Relaxed structures from a DFT study of a free-standing (001) film of 6 cation layers cut from θ (C2/m) Al2O3; indexed on a 11.8 × 2.9 × 5.6 Å cell, 2×1 cell, with 1 × (O replaced by 2 F) on each face per 34 Å² cell

They can include metastable forms, forms that only their symmetry keeps from distorting, and reference structures, such as a clean host or a free molecule. Many lattices were held, and may come from another functional. Learned potentials proposed many of the starting structures, and made any amorphous part.

A film (24 Al, 4 F and 34 O atoms), relaxed in r2SCAN+rVV10:
62
Lattice="5.8074 0 0 1.4518 5.8857 0 0 0 30.5" pbc="T T F"
O 5.815 1.481 7.009
F 2.914 3.717 7.777
F 5.812 3.901 7.8
O 2.902 0.11 8.147
Al 1.273 0.924 8.08
Al 4.555 0.92 8.091
Al 4.364 4.116 8.85
O 1.48 5.723 8.754
Al 1.45 3.994 8.933
O 1.458 2.201 9.416
O 4.369 2.211 9.402
O 2.958 4.17 10.187
O 5.775 4.171 10.213
Al 2.931 2.322 10.76
Al 5.799 2.334 10.797
O 2.911 0.491 11.057
O 5.817 0.526 11.203
Al 2.911 5.466 11.426
Al 5.816 5.473 11.436
O 4.353 2.635 11.931
O 1.472 2.663 11.91
O 5.81 5.05 13.131
O 2.92 5.05 13.126
Al 1.462 2.265 13.621
Al 4.363 2.255 13.637
O 2.908 1.317 13.917
O 5.82 1.326 13.937
Al 1.464 5.376 14.259
Al 4.363 5.371 14.266
O 1.462 3.546 14.88
O 4.364 3.54 14.887
O 2.912 5.526 15.619
O 5.818 5.532 15.612
Al 2.911 3.696 16.24
Al 5.819 3.701 16.232
O 2.909 1.86 16.562
O 5.821 1.87 16.582
Al 1.46 0.922 16.878
Al 4.366 0.932 16.862
O 1.454 4.022 17.373
O 4.372 4.022 17.368
O 1.45 0.524 18.589
O 4.376 0.553 18.568
Al 1.462 3.607 19.074
Al 4.364 3.599 19.063
O 2.912 2.661 19.297
O 5.818 2.696 19.443
Al 2.93 0.853 19.702
Al 5.799 0.865 19.74
O 1.416 4.903 20.312
O 4.406 4.902 20.286
O 1.464 0.986 21.084
O 4.36 0.976 21.098
Al 2.923 5.079 21.567
O 2.894 3.35 21.746
Al 5.817 4.956 21.65
Al 1.648 2.264 22.42
Al 4.174 2.267 22.409
O 5.826 3.077 22.353
F 4.369 5.172 22.699
F 1.46 5.355 22.722
O 2.913 1.706 23.491
